Relaxed point defects in Hf3MoC4 (R-3m)

Each is one defect in a periodic cell, named by the atoms that it adds and removes. Nearby atoms may have rearranged, and its site needn't be the most stable one. Unless it was free, the lattice is the bulk crystal's, which may come from another functional.

One interstitial S atom (C32Hf24Mo8S), relaxed in r2SCAN with the lattice free:
65
Lattice="13.047 0.0477 -0.0231 19.5498 -5.6061 -0.0421 39.1253 -9.3337 -10.6948" pbc="T T T"
C 52.186 -13.057 -9.431
C 55.46 -13.07 -9.435
C 58.72 -13.041 -9.439
C 61.979 -13.018 -9.429
C 44.053 -10.271 -9.414
C 47.315 -10.261 -9.413
C 50.561 -10.234 -9.401
C 53.833 -10.23 -9.428
Hf 52.259 -11.151 -8.166
Hf 45.689 -11.191 -8.102
Hf 55.491 -11.204 -8.053
Hf 48.858 -11.147 -8.113
Hf 44.068 -8.451 -8.137
Hf 34.275 -8.398 -8.052
Hf 37.551 -8.378 -8.077
Hf 40.795 -8.417 -8.052
C 42.445 -9.428 -6.781
C 45.675 -9.305 -6.796
C 39.184 -9.291 -6.72
C 48.98 -9.249 -6.66
C 34.254 -6.547 -6.724
C 37.567 -6.504 -6.657
C 27.719 -6.562 -6.636
S 31 -6.493 -6.483
Mo 44.184 -10.131 -5.484
Mo 47.087 -10.126 -5.456
Mo 39.141 -7.193 -5.518
Mo 37.688 -9.813 -5.42
Mo 42.161 -7.969 -5.371
Mo 32.883 -7.644 -5.423
Mo 35.707 -7.524 -5.412
Mo 21.11 -4.96 -5.352
C 29.11 -6.249 -4.531
C 40.703 -8.554 -4.182
C 44.009 -8.442 -4.229
C 37.525 -8.291 -4.17
C 22.795 -5.617 -4.2
C 26.119 -5.57 -4.155
C 32.634 -5.582 -4.195
C 29.534 -5.101 -4.178
C 34.265 -8.407 -4.078
Hf 24.444 -6.498 -2.854
Hf 31.024 -6.533 -2.858
Hf 27.706 -6.545 -2.751
Hf 34.23 -6.515 -2.778
Hf 22.826 -3.767 -2.752
Hf 26.108 -3.698 -2.794
Hf 19.597 -3.675 -2.75
Hf 16.331 -3.603 -2.677
C 24.474 -4.634 -1.458
C 27.744 -4.642 -1.46
C 9.806 -1.861 -1.462
C 19.596 -1.825 -1.451
C 17.951 -4.678 -1.443
C 21.206 -4.665 -1.44
C 13.047 -1.831 -1.448
C 16.332 -1.788 -1.406
Hf 22.844 -5.591 -0.102
Hf 26.112 -5.579 -0.14
Hf 29.378 -5.562 -0.132
Hf 32.623 -5.555 -0.137
Hf 11.433 -2.801 -0.084
Hf 14.703 -2.778 -0.067
Hf 17.974 -2.764 -0.078
Hf 21.222 -2.769 -0.085
